Relaxed structures: Pnma Ni2Si(101) on Fm-3m Cu(111)

2 cells of Ni2Si(101) on 12 of Cu(111), with [010] along [01-1]; the film is strained by +2.4% and +2.3% in the plane and −2.6% along its normal. The learned potential PET-MAD placed the film on the substrate, for up to three pairs of terminations. DFT then relaxed up to 6 Å on each side of the interface, with the rest of the substrate held and the rest of the film rigid, and the same atoms of each slab alone.

The interface (72 Cu, 48 Ni and 24 Si atoms), relaxed in r2SCAN+rVV10:
144
Lattice="-3.7859 -6.5574 0 7.5718 -4.3716 0 0 0 35.84" pbc="T T F"
Cu 1.262 -8.019 6.635
Cu 3.787 -8.019 6.635
Cu -2.523 -5.834 6.635
Cu 0.001 -5.834 6.635
Cu 2.524 -5.834 6.635
Cu 5.048 -5.834 6.635
Cu -1.261 -3.648 6.635
Cu 1.262 -3.648 6.635
Cu 3.786 -3.648 6.635
Cu 6.31 -3.648 6.635
Cu 0.001 -1.462 6.635
Cu 2.525 -1.462 6.635
Cu 3.786 -9.477 8.662
Cu 0 -7.291 8.662
Cu 2.524 -7.291 8.662
Cu 5.048 -7.291 8.662
Cu -1.262 -5.106 8.662
Cu 1.262 -5.106 8.662
Cu 3.786 -5.106 8.662
Cu 6.31 -5.106 8.662
Cu 0 -2.92 8.662
Cu 2.524 -2.92 8.662
Cu 5.048 -2.92 8.662
Cu 1.262 -0.734 8.662
Cu 0.005 -8.741 10.695
Cu 2.529 -8.741 10.695
Cu -3.781 -6.555 10.695
Cu -1.257 -6.555 10.695
Cu 1.267 -6.555 10.695
Cu 3.791 -6.555 10.695
Cu -2.519 -4.369 10.695
Cu 0.005 -4.369 10.695
Cu 2.529 -4.369 10.695
Cu 5.053 -4.369 10.695
Cu -1.257 -2.184 10.695
Cu 1.267 -2.184 10.695
Cu -1.244 -8.013 12.736
Cu 1.285 -8.028 12.745
Cu -2.522 -5.831 12.708
Cu 0.026 -5.836 12.724
Cu 2.55 -5.83 12.75
Cu 1.274 -3.652 12.737
Cu -1.254 -3.635 12.707
Cu 3.805 -3.647 12.74
Cu -0.002 -1.451 12.735
Cu 3.8 -8.017 12.751
Cu 5.068 -5.813 12.762
Cu 6.314 -3.658 12.764
Cu -1.29 -5.079 14.673
Cu 3.751 -9.483 14.775
Cu 0.027 -7.282 14.779
Cu 2.524 -7.276 14.829
Cu 5.045 -7.239 14.768
Cu 1.27 -5.111 14.794
Cu 3.785 -5.084 14.827
Cu -0.027 -2.883 14.751
Cu 2.528 -2.913 14.764
Cu 5.04 -2.909 14.82
Cu 1.224 -0.713 14.752
Cu 6.303 -5.081 14.902
Cu 4.998 -8.706 16.675
Cu -1.282 -6.514 16.665
Cu -0.074 -4.359 16.683
Cu -0.001 -8.713 16.841
Cu 1.302 -2.205 16.756
Cu 2.539 -8.74 16.875
Cu 3.813 -6.569 16.881
Cu 2.497 -4.387 16.856
Cu 4.978 -4.315 16.945
Cu 3.785 -10.893 17.049
Cu 1.272 -6.549 17.009
Cu 6.289 -6.543 16.971
Si -1.492 -5.082 18.545
Si 0.301 -1.713 18.722
Ni -1.028 -7.555 18.808
Ni 0.923 -4.237 18.824
Ni 4.027 -8.26 18.929
Ni 1.318 -8.829 18.962
Ni 3.15 -5.601 18.97
Ni 5.909 -4.962 19.029
Si 3.057 -3.303 19.064
Si 1.098 -6.57 19.365
Ni -3.001 -6.323 19.71
Ni -1.154 -3.13 19.652
Si 2.736 -9.702 20.517
Si 4.637 -6.413 20.489
Ni -0.574 -5.597 20.533
Ni 1.432 -2.382 20.544
Ni 4.406 -4.103 20.801
Ni 2.594 -7.425 20.863
Ni -0.013 -8.075 21.007
Ni 1.841 -4.843 21.024
Ni 4.841 -8.702 21.314
Ni 6.772 -5.484 21.303
Si -0.174 -3.63 21.625
Si -2.046 -6.944 21.653
Si 2.946 -3.26 22.342
Si 1.054 -6.539 22.351
Ni 1.667 -9.095 22.558
Ni 3.583 -5.793 22.553
Ni 3.939 -10.392 23.022
Ni 5.839 -7.109 23.041
Ni -0.989 -5.349 22.973
Ni 0.905 -2.087 22.976
Si 3.688 -8.058 23.223
Si 5.591 -4.785 23.216
Ni -0.47 -7.844 23.512
Ni 1.425 -4.568 23.519
Ni 1.947 -7.056 24.388
Ni 3.84 -3.778 24.388
Si -2.201 -6.842 24.691
Si -0.309 -3.563 24.691
Ni -2.436 -4.521 24.846
Ni -0.543 -1.242 24.846
Ni 2.454 -9.533 24.885
Ni 4.346 -6.254 24.885
Ni -0.165 -5.833 25.261
Ni 1.728 -2.555 25.261
Si 0.432 -8.366 25.539
Si 2.325 -5.087 25.539
Si 3.518 -7.96 26.207
Si 5.411 -4.681 26.207
Ni -3.475 -6.105 26.522
Ni -1.582 -2.826 26.522
Ni 1.492 -6.793 26.849
Ni 3.385 -3.515 26.849
Ni -1.124 -7.462 26.978
Ni 0.769 -4.183 26.978
Ni 1.967 -9.252 27.329
Ni 3.86 -5.973 27.329
Si -1.333 -5.153 27.304
Si 0.56 -1.874 27.304
Ni 4.46 -8.496 28.232
Ni 6.353 -5.218 28.232
Si 0.316 -8.291 28.676
Ni -2.614 -6.598 28.748
Ni 0.168 -6.018 28.74
Si 2.209 -5.012 28.676
Ni -0.721 -3.32 28.748
Ni 2.061 -2.739 28.74
Ni 2.468 -7.351 29.019
Ni 4.361 -4.072 29.019
Si 2.967 -9.819 29.297
Si 4.86 -6.54 29.297

The strained slab of Pnma Ni2Si(101) alone (48 Ni and 24 Si atoms), relaxed in r2SCAN+rVV10:
72
Lattice="-3.7859 -6.5574 0 7.5718 -4.3716 0 0 0 24" pbc="T T F"
Si -1.515 -5.054 6.648
Si 0.378 -1.776 6.648
Ni -1.051 -7.508 6.857
Ni 0.842 -4.23 6.857
Ni 1.216 -8.817 7.104
Ni 4.093 -8.292 7.146
Si 1.085 -6.555 7.119
Ni 3.109 -5.538 7.104
Ni 5.986 -5.013 7.146
Si 2.978 -3.277 7.119
Ni -3.005 -6.38 7.712
Ni -1.112 -3.101 7.712
Si 2.737 -9.695 8.504
Si 4.63 -6.416 8.504
Ni -0.518 -5.631 8.604
Ni 1.375 -2.352 8.604
Ni 2.497 -7.371 8.833
Ni 4.391 -4.092 8.833
Ni -0.08 -8.069 9.062
Ni 1.813 -4.79 9.062
Ni 4.879 -8.746 9.412
Ni 6.772 -5.467 9.412
Si -2.092 -6.907 9.707
Si -0.199 -3.629 9.707
Si 1.046 -6.534 10.393
Si 2.939 -3.255 10.393
Ni 1.678 -9.084 10.576
Ni 3.57 -5.805 10.576
Ni -0.991 -5.357 11.042
Ni 0.902 -2.078 11.042
Ni 3.924 -10.38 11.104
Ni 5.817 -7.102 11.104
Si 3.671 -8.049 11.272
Si 5.564 -4.77 11.272
Ni -0.474 -7.843 11.563
Ni 1.419 -4.564 11.563
Ni 1.93 -7.048 12.443
Ni 3.823 -3.77 12.443
Si -2.218 -6.834 12.746
Si -0.325 -3.555 12.746
Ni 2.437 -9.525 12.94
Ni 4.33 -6.246 12.94
Ni -2.453 -4.513 12.901
Ni -0.56 -1.234 12.901
Ni -0.182 -5.825 13.316
Ni 1.711 -2.547 13.316
Si 0.416 -8.358 13.593
Si 2.309 -5.079 13.593
Si 3.501 -7.952 14.262
Si 5.394 -4.673 14.262
Ni -3.491 -6.097 14.577
Ni -1.598 -2.818 14.577
Ni 1.475 -6.785 14.904
Ni 3.368 -3.507 14.904
Ni -1.141 -7.454 15.032
Ni 0.752 -4.175 15.032
Ni 1.951 -9.244 15.383
Ni 3.844 -5.965 15.383
Si -1.349 -5.145 15.359
Si 0.544 -1.866 15.359
Ni 4.444 -8.488 16.287
Ni 6.337 -5.21 16.287
Si 0.3 -8.283 16.73
Si 2.193 -5.004 16.73
Ni -2.63 -6.59 16.802
Ni 0.151 -6.01 16.795
Ni -0.737 -3.312 16.802
Ni 2.044 -2.731 16.795
Ni 2.452 -7.343 17.074
Ni 4.345 -4.064 17.074
Si 2.95 -9.811 17.352
Si 4.843 -6.532 17.352

The interface (72 Cu, 48 Ni and 24 Si atoms), relaxed in r2SCAN+rVV10:
144
Lattice="-3.7859 -6.5574 0 7.5718 -4.3716 0 0 0 35.84" pbc="T T F"
Cu 1.262 -8.019 6.746
Cu 3.787 -8.019 6.746
Cu -2.523 -5.834 6.746
Cu 0.001 -5.834 6.746
Cu 2.524 -5.834 6.746
Cu 5.048 -5.834 6.746
Cu -1.261 -3.648 6.746
Cu 1.262 -3.648 6.746
Cu 3.786 -3.648 6.746
Cu 6.31 -3.648 6.746
Cu 0.001 -1.462 6.746
Cu 2.525 -1.462 6.746
Cu 3.786 -9.477 8.774
Cu 0 -7.291 8.774
Cu 2.524 -7.291 8.774
Cu 5.048 -7.291 8.774
Cu -1.262 -5.106 8.774
Cu 1.262 -5.106 8.774
Cu 3.786 -5.106 8.774
Cu 6.31 -5.106 8.774
Cu 0 -2.92 8.774
Cu 2.524 -2.92 8.774
Cu 5.048 -2.92 8.774
Cu 1.262 -0.734 8.774
Cu 0.005 -8.741 10.806
Cu 2.529 -8.741 10.806
Cu -3.781 -6.555 10.806
Cu -1.257 -6.555 10.806
Cu 1.267 -6.555 10.806
Cu 3.791 -6.555 10.806
Cu -2.519 -4.369 10.806
Cu 0.005 -4.369 10.806
Cu 2.529 -4.369 10.806
Cu 5.053 -4.369 10.806
Cu -1.257 -2.184 10.806
Cu 1.267 -2.184 10.806
Cu 1.262 -7.995 12.83
Cu 0.004 -5.833 12.849
Cu 2.54 -5.832 12.822
Cu 5.072 -5.835 12.849
Cu -1.248 -3.647 12.834
Cu 1.273 -3.638 12.844
Cu 3.775 -3.648 12.829
Cu 2.535 -10.199 12.856
Cu -1.258 -8.011 12.882
Cu 3.805 -8.023 12.852
Cu -2.519 -5.837 12.87
Cu 0.018 -1.446 12.861
Cu 1.193 -9.431 14.806
Cu 3.773 -9.474 14.944
Cu -0.023 -7.266 14.95
Cu 2.521 -7.26 14.854
Cu 5.058 -7.29 14.894
Cu -1.282 -5.091 14.883
Cu 1.269 -5.098 14.851
Cu 3.777 -5.11 14.853
Cu 6.319 -5.077 14.926
Cu -0.013 -2.889 14.863
Cu 2.5 -2.902 14.941
Cu -2.554 -7.259 14.992
Cu 2.347 -8.708 16.786
Cu 0.016 -4.351 16.823
Cu 4.969 -4.248 16.789
Cu 3.829 -6.597 16.929
Cu 1.296 -6.522 16.944
Cu 6.314 -6.548 16.948
Cu 2.552 -4.428 16.93
Cu -1.282 -6.479 17.018
Cu -2.514 -4.372 16.981
Cu 1.186 -2.198 16.988
Cu 3.659 -2.118 17.081
Cu 3.7 -10.871 17.289
Ni 3.423 -8.544 18.78
Ni 5.246 -5.354 18.774
Ni 2.805 -6.068 19.015
Ni 4.867 -2.884 19.029
Si 2.032 -1.24 18.954
Ni 0.29 -6.843 19.113
Si 0.173 -4.572 19.066
Ni 2.187 -3.497 19.103
Ni -1.984 -5.51 19.306
Ni -0.072 -2.21 19.284
Si 5.236 -7.466 19.442
Si 6.946 -4.09 19.662
Si 1.972 -7.76 20.384
Si 3.835 -4.49 20.378
Ni 1.4 -5.258 20.837
Ni 3.29 -1.986 20.796
Ni 4.04 -8.925 21.074
Ni 5.896 -5.712 21.066
Ni -0.915 -3.921 21.086
Ni 0.983 -0.651 21.071
Si -0.702 -6.234 21.269
Si 1.191 -2.954 21.269
Ni 5.396 -3.198 21.538
Ni 3.483 -6.457 21.568
Ni 1.037 -7.244 22.435
Ni 2.936 -3.952 22.439
Si 5.207 -7.459 22.716
Si 7.106 -4.183 22.703
Ni -2.132 -5.413 22.923
Ni -0.235 -2.124 22.922
Ni 0.523 -4.751 23.035
Ni 2.424 -1.476 23.023
Ni 3.141 -8.462 23.323
Ni 5.043 -5.173 23.321
Si 2.55 -5.925 23.585
Si 4.458 -2.653 23.581
Si -0.567 -6.306 24.357
Si 1.326 -3.027 24.357
Ni -1.126 -3.801 24.636
Ni 0.767 -0.522 24.636
Ni 1.475 -7.489 24.956
Ni 4.135 -6.847 25.023
Ni 3.368 -4.211 24.956
Ni 6.028 -3.568 25.023
Si 4.384 -9.171 25.2
Si 6.277 -5.892 25.2
Ni 0.958 -5.001 25.517
Ni 2.851 -1.722 25.517
Ni -1.5 -5.77 26.363
Ni 0.393 -2.491 26.363
Si 2.703 -6.01 26.672
Si 4.596 -2.731 26.672
Ni 2.953 -8.342 26.81
Ni 4.846 -5.063 26.81
Ni 5.554 -7.659 26.879
Ni 7.447 -4.38 26.879
Ni 0.562 -6.959 27.13
Ni 2.455 -3.68 27.13
Si 0.046 -4.475 27.593
Si 1.939 -1.196 27.593
Si 4.375 -9.16 28.489
Si 6.268 -5.881 28.489
Ni 3.963 -6.736 28.554
Ni 5.856 -3.458 28.554
Ni 1.75 -5.456 28.783
Ni 3.643 -2.177 28.783
Si 1.886 -7.722 28.91
Ni -0.947 -6.088 28.861
Si 3.779 -4.443 28.91
Ni 0.946 -2.809 28.861
Ni -1.383 -3.65 29.174
Ni 0.51 -0.371 29.174

The strained slab of Pnma Ni2Si(101) alone (48 Ni and 24 Si atoms), relaxed in r2SCAN+rVV10:
72
Lattice="-3.7859 -6.5574 0 7.5718 -4.3716 0 0 0 24" pbc="T T F"
Ni 3.401 -8.606 6.76
Ni 5.294 -5.328 6.76
Si 0.107 -4.518 6.978
Si 2 -1.24 6.978
Ni 2.944 -6.157 7.116
Ni 4.837 -2.878 7.116
Ni 0.242 -6.782 7.166
Ni 2.135 -3.503 7.166
Si 5.193 -7.455 7.447
Ni -1.931 -5.527 7.405
Si 7.085 -4.176 7.447
Ni -0.038 -2.248 7.405
Si 1.98 -7.786 8.356
Si 3.873 -4.507 8.356
Ni 1.392 -5.26 8.797
Ni 3.285 -1.981 8.797
Ni 4.017 -8.962 9.064
Ni 5.91 -5.684 9.064
Ni -0.939 -3.914 9.122
Ni 0.954 -0.636 9.122
Si -0.705 -6.235 9.321
Si 1.188 -2.956 9.321
Ni 3.472 -6.462 9.621
Ni 5.365 -3.183 9.62
Ni 1.054 -7.251 10.436
Ni 2.947 -3.972 10.436
Si 5.201 -7.461 10.716
Si 7.094 -4.182 10.716
Ni -2.139 -5.407 10.944
Ni -0.246 -2.129 10.944
Ni 0.541 -4.766 11.033
Ni 2.434 -1.487 11.033
Ni 3.146 -8.462 11.326
Ni 5.039 -5.184 11.326
Si 2.547 -5.928 11.617
Si 4.441 -2.649 11.617
Si -0.563 -6.313 12.366
Si 1.33 -3.035 12.366
Ni -1.122 -3.809 12.646
Ni 0.771 -0.53 12.646
Ni 1.479 -7.497 12.965
Ni 4.139 -6.855 13.032
Ni 3.372 -4.218 12.965
Ni 6.032 -3.576 13.032
Si 4.388 -9.178 13.209
Si 6.281 -5.899 13.209
Ni 0.962 -5.009 13.527
Ni 2.855 -1.73 13.527
Ni -1.496 -5.778 14.373
Ni 0.397 -2.499 14.373
Si 2.708 -6.018 14.681
Si 4.601 -2.739 14.681
Ni 2.957 -8.349 14.819
Ni 4.85 -5.071 14.819
Ni 5.559 -7.666 14.889
Ni 7.452 -4.388 14.889
Ni 0.566 -6.966 15.139
Ni 2.459 -3.688 15.139
Si 0.05 -4.483 15.603
Si 1.943 -1.204 15.603
Si 4.38 -9.167 16.498
Si 6.273 -5.889 16.498
Ni 3.967 -6.744 16.563
Ni 5.86 -3.465 16.563
Ni 1.754 -5.464 16.793
Ni 3.647 -2.185 16.793
Si 1.89 -7.729 16.92
Ni -0.943 -6.095 16.87
Si 3.783 -4.451 16.92
Ni 0.95 -2.817 16.87
Ni -1.379 -3.657 17.184
Ni 0.514 -0.379 17.184

The interface (72 Cu, 48 Ni and 24 Si atoms), relaxed in r2SCAN+rVV10:
144
Lattice="-3.7859 -6.5574 0 7.5718 -4.3716 0 0 0 36" pbc="T T F"
Cu 1.262 -8.019 6.563
Cu 3.787 -8.019 6.563
Cu -2.523 -5.834 6.563
Cu 0.001 -5.834 6.563
Cu 2.524 -5.834 6.563
Cu 5.048 -5.834 6.563
Cu -1.261 -3.648 6.563
Cu 1.262 -3.648 6.563
Cu 3.786 -3.648 6.563
Cu 6.31 -3.648 6.563
Cu 0.001 -1.462 6.563
Cu 2.525 -1.462 6.563
Cu 3.786 -9.477 8.591
Cu 0 -7.291 8.591
Cu 2.524 -7.291 8.591
Cu 5.048 -7.291 8.591
Cu -1.262 -5.106 8.591
Cu 1.262 -5.106 8.591
Cu 3.786 -5.106 8.591
Cu 6.31 -5.106 8.591
Cu 0 -2.92 8.591
Cu 2.524 -2.92 8.591
Cu 5.048 -2.92 8.591
Cu 1.262 -0.734 8.591
Cu 0.005 -8.741 10.623
Cu 2.529 -8.741 10.623
Cu -3.781 -6.555 10.623
Cu -1.257 -6.555 10.623
Cu 1.267 -6.555 10.623
Cu 3.791 -6.555 10.623
Cu -2.519 -4.369 10.623
Cu 0.005 -4.369 10.623
Cu 2.529 -4.369 10.623
Cu 5.053 -4.369 10.623
Cu -1.257 -2.184 10.623
Cu 1.267 -2.184 10.623
Cu 3.792 -8.003 12.633
Cu -2.496 -5.838 12.637
Cu 6.308 -3.644 12.632
Cu -1.234 -8.028 12.676
Cu 1.282 -8.02 12.664
Cu 0.03 -5.837 12.676
Cu 2.533 -5.816 12.691
Cu 5.045 -5.821 12.675
Cu -1.255 -3.639 12.66
Cu 1.267 -3.64 12.695
Cu 3.785 -3.647 12.69
Cu 0.006 -1.456 12.659
Cu 3.782 -9.462 14.592
Cu -2.488 -7.29 14.679
Cu 0.031 -7.296 14.739
Cu 2.527 -7.255 14.703
Cu 5.011 -7.264 14.685
Cu -1.236 -5.117 14.68
Cu 6.279 -5.069 14.684
Cu -0.035 -2.886 14.716
Cu 5.029 -2.922 14.7
Cu 1.274 -5.074 14.777
Cu 3.762 -5.08 14.821
Cu 2.515 -2.927 14.775
Cu 2.507 -8.727 16.638
Cu -3.733 -6.514 16.597
Cu -2.532 -4.425 16.598
Cu 6.205 -6.488 16.729
Cu -1.16 -6.607 16.807
Cu 1.307 -6.519 16.793
Cu -0.027 -4.309 16.755
Cu 1.206 -2.183 16.754
Cu 3.784 -2.23 16.788
Cu 3.745 -6.574 16.86
Cu 5.049 -4.317 16.854
Cu 2.536 -4.366 17.652
Si 5.11 -7.929 18.673
Ni -2.412 -5.876 18.72
Si 6.909 -4.8 18.676
Ni 0.447 -5.408 18.801
Ni -0.322 -2.707 18.794
Ni 2.4 -2.031 18.8
Ni 4.797 -5.667 18.942
Ni 2.961 -8.972 18.967
Si 2.466 -6.552 19.001
Si 4.405 -3.204 18.992
Si -0.763 -6.828 20.08
Si 1.267 -3.628 20.052
Ni -1.241 -4.393 20.419
Ni 0.676 -1.071 20.419
Ni 1.253 -7.993 20.474
Ni 3.2 -4.739 20.516
Ni 3.962 -7.365 20.667
Ni 5.852 -4.087 20.666
Si 6.096 -6.413 20.847
Si 4.203 -9.693 20.881
Ni 0.825 -5.565 21.248
Ni 2.722 -2.275 21.251
Ni 0.221 -3.024 22.041
Ni -1.687 -6.295 22.103
Si 2.542 -6.543 22.3
Si 4.432 -3.266 22.3
Ni 2.734 -8.838 22.46
Ni 4.642 -5.568 22.466
Ni -2.188 -3.812 22.602
Ni -0.302 -0.544 22.602
Ni 0.461 -7.533 22.883
Ni 2.349 -4.253 22.878
Si -0.167 -4.979 23.206
Si 1.717 -1.712 23.208
Si 4.327 -9.766 23.925
Si 6.22 -6.488 23.925
Ni 3.756 -7.228 24.213
Ni 5.649 -3.95 24.213
Ni -1.224 -6.566 24.542
Ni 0.669 -3.287 24.542
Ni 1.433 -5.915 24.608
Ni 3.326 -2.636 24.608
Si 1.696 -8.239 24.76
Si 3.589 -4.96 24.76
Ni -1.748 -4.072 25.13
Ni 0.144 -0.793 25.13
Ni 3.403 -9.225 25.943
Ni 5.296 -5.946 25.943
Si 0.012 -5.086 26.262
Si 1.905 -1.807 26.262
Ni 0.275 -7.424 26.413
Ni 2.881 -6.74 26.424
Ni 2.168 -4.145 26.413
Ni 4.774 -3.461 26.424
Ni -2.112 -6.045 26.748
Ni -0.219 -2.766 26.748
Si 4.891 -7.899 27.232
Si 6.784 -4.62 27.232
Si 1.993 -8.412 27.748
Si 3.886 -5.133 27.748
Ni 1.271 -5.813 28.14
Ni 3.164 -2.534 28.14
Ni -0.967 -4.517 28.378
Ni 0.926 -1.238 28.378
Ni 3.939 -9.536 28.493
Si -0.818 -6.789 28.549
Ni 5.832 -6.258 28.493
Si 1.075 -3.511 28.549
Ni 3.385 -7.03 28.891
Ni 5.278 -3.752 28.891
Ni 0.949 -7.811 29.523
Ni 2.841 -4.532 29.523

The strained slab of Pnma Ni2Si(101) alone (48 Ni and 24 Si atoms), relaxed in r2SCAN+rVV10:
72
Lattice="-3.7859 -6.5574 0 7.5718 -4.3716 0 0 0 24" pbc="T T F"
Si 4.968 -7.948 6.471
Si 6.861 -4.67 6.471
Ni -2.491 -5.828 6.668
Ni -0.598 -2.55 6.668
Ni 0.784 -5.534 6.899
Ni 2.677 -2.255 6.899
Ni 2.962 -8.976 6.967
Si 2.697 -6.637 7.041
Ni 4.855 -5.697 6.966
Si 4.59 -3.359 7.041
Si -0.809 -6.8 7.931
Si 1.084 -3.521 7.931
Ni -1.19 -4.394 8.211
Ni 0.703 -1.115 8.211
Ni 1.157 -7.933 8.275
Ni 3.049 -4.655 8.275
Ni 4.065 -7.426 8.677
Ni 5.958 -4.147 8.677
Si 4.261 -9.726 8.832
Si 6.154 -6.447 8.832
Ni 0.773 -5.528 9.289
Ni 2.666 -2.249 9.289
Ni -1.633 -6.327 10.007
Ni 0.26 -3.049 10.007
Si 2.549 -6.55 10.172
Si 4.442 -3.271 10.172
Ni 2.749 -8.848 10.373
Ni 4.642 -5.569 10.373
Ni -2.12 -3.861 10.522
Ni -0.227 -0.582 10.522
Ni 0.508 -7.561 10.809
Ni 2.401 -4.282 10.809
Si -0.168 -4.989 11.208
Si 1.726 -1.71 11.208
Si 4.355 -9.784 11.847
Si 6.248 -6.506 11.847
Ni 3.785 -7.246 12.136
Ni 5.678 -3.968 12.136
Ni -1.195 -6.584 12.465
Ni 1.462 -5.933 12.531
Ni 0.698 -3.305 12.465
Ni 3.355 -2.654 12.531
Si 1.725 -8.257 12.682
Si 3.618 -4.978 12.682
Ni -1.72 -4.09 13.052
Ni 0.173 -0.811 13.052
Ni 3.432 -9.242 13.866
Ni 5.325 -5.964 13.866
Si 0.041 -5.104 14.185
Si 1.934 -1.825 14.185
Ni 0.304 -7.442 14.336
Ni 2.91 -6.758 14.346
Ni 2.196 -4.163 14.336
Ni 4.803 -3.479 14.346
Ni -2.083 -6.063 14.671
Ni -0.19 -2.784 14.671
Si 4.919 -7.917 15.155
Si 6.812 -4.638 15.155
Si 2.022 -8.43 15.67
Si 3.915 -5.151 15.67
Ni 1.3 -5.83 16.062
Ni 3.193 -2.552 16.062
Ni -0.939 -4.534 16.301
Ni 0.954 -1.256 16.301
Ni 3.968 -9.554 16.415
Ni 5.861 -6.275 16.415
Si -0.789 -6.807 16.472
Si 1.104 -3.528 16.472
Ni 3.414 -7.048 16.813
Ni 5.307 -3.769 16.813
Ni 0.977 -7.828 17.445
Ni 2.87 -4.55 17.445
